Relaxed surfaces of HfTiPtO6 (P312)

Miller indices refer to the conventional cell with roughly a = 5.2 Å, c = 4.2 Å. A slab's termination, or an adsorbate's site, needn't be the most stable one. Unless it was free, the lattice is the bulk crystal's, which may come from another functional.

A (10-12) slab (6 Hf, 36 O, 6 Pt and 6 Ti atoms), relaxed in r2SCAN+U with the first 20 atoms held:
54
Lattice="5.0289 0 0 0 9.8575 0 0 0 27.1301" pbc="T T F"
O 0.807 7.572 11.474
O 1.707 2.699 11.578
Pt 2.514 4.524 11.85
O 3.397 6.311 12.142
O 4.146 1.438 12.247
Hf 2.514 8.17 12.53
O 0.824 5.075 12.797
O 1.69 0.202 12.901
Ti 2.514 1.959 13.209
O 3.322 3.724 13.513
O 4.222 8.708 13.617
Pt 0 0.676 13.889
O 0.883 2.463 14.181
O 1.632 7.447 14.286
Hf 0 4.322 14.569
O 3.339 1.227 14.836
O 4.205 6.211 14.941
Ti 0 7.968 15.249
O 0.807 9.733 15.552
O 1.707 4.86 15.657
O 2.093 0.994 7.437
O 2.512 4.673 7.541
Pt 2.488 2.818 8.054
O 3.937 8.866 8.174
O 1.502 7.95 8.602
Hf 2.495 6.224 8.729
O 0.748 3.063 8.794
Ti 2.475 9.75 8.836
O 3.274 1.62 9.417
O 4.302 6.457 9.477
Pt 4.934 8.351 9.772
O 0.754 0.292 9.951
O 1.647 5.332 10.243
Hf 0.021 2.134 10.443
O 3.243 8.852 10.717
O 4.181 4.072 10.837
Ti 5.019 5.842 11.268
Pt 2.51 6.664 15.915
O 3.456 8.434 16.264
O 4.193 3.691 16.429
Hf 2.518 0.459 16.603
O 0.835 7.198 16.872
O 1.71 2.294 17.069
Ti 2.534 3.976 17.45
O 4.246 0.928 17.687
O 3.191 5.961 17.663
Pt 5.02 2.754 18.092
O 1.77 9.526 18.262
Hf 4.952 6.398 18.411
O 0.88 4.58 18.476
O 3.402 3.494 18.945
Ti 0.221 0.003 19.023
O 4.81 8.029 19.473
O 0.467 1.646 19.743
